Relaxed point defects in Rh17Gd7 (P-43m)

Each is one defect in a periodic cell, named by the atoms that it adds and removes. Nearby atoms may have rearranged, and its site needn't be the most stable one. Unless it was free, the lattice is the bulk crystal's, which may come from another functional.

One Rh vacancy (Gd14Rh33, net moment 95.1 μB), relaxed in r2SCAN:
47
Lattice="-7.4829 -7.4829 0 0 7.4829 7.4829 -7.4829 0 -7.4829" pbc="T T T"
Gd -11.224 -3.741 -7.42
Gd -13.359 -5.876 -5.876
Gd -9.09 -1.607 -5.876
Rh -10.303 -4.663 -4.663
Rh -12.146 -2.82 -4.663
Rh -6.515 -0.968 -4.636
Rh -8.451 0.968 -4.636
Gd -11.224 -7.42 -3.741
Gd -14.903 -3.741 -3.741
Gd -7.546 -3.741 -3.741
Gd -11.224 -0.063 -3.741
Rh -12.146 -4.663 -2.82
Rh -10.303 -2.82 -2.82
Rh -8.424 -0.941 -2.796
Rh -6.542 0.941 -2.796
Gd -5.753 -1.729 -1.729
Gd -9.212 1.729 -1.729
Gd -9.09 -5.876 -1.607
Gd -13.359 -1.607 -1.607
Rh -6.515 -4.636 -0.968
Rh -2.847 -0.968 -0.968
Rh -12.119 0.968 -0.968
Rh -8.451 4.636 -0.968
Rh -8.424 -2.796 -0.941
Rh -10.279 -0.941 -0.941
Rh -4.687 0.941 -0.941
Rh -6.542 2.796 -0.941
Gd -11.224 -3.741 -0.063
Rh -7.483 0 0
Rh -6.542 -2.796 0.941
Rh -4.687 -0.941 0.941
Rh -10.279 0.941 0.941
Rh -8.424 2.796 0.941
Rh -8.451 -4.636 0.968
Rh -12.119 -0.968 0.968
Rh -2.847 0.968 0.968
Rh -6.515 4.636 0.968
Gd -9.212 -1.729 1.729
Gd -5.753 1.729 1.729
Rh -6.542 -0.941 2.796
Rh -8.424 0.941 2.796
Rh -2.823 2.823 2.823
Rh -4.66 4.66 2.823
Rh -8.451 -0.968 4.636
Rh -6.515 0.968 4.636
Rh -4.66 2.823 4.66
Rh -2.823 4.66 4.66
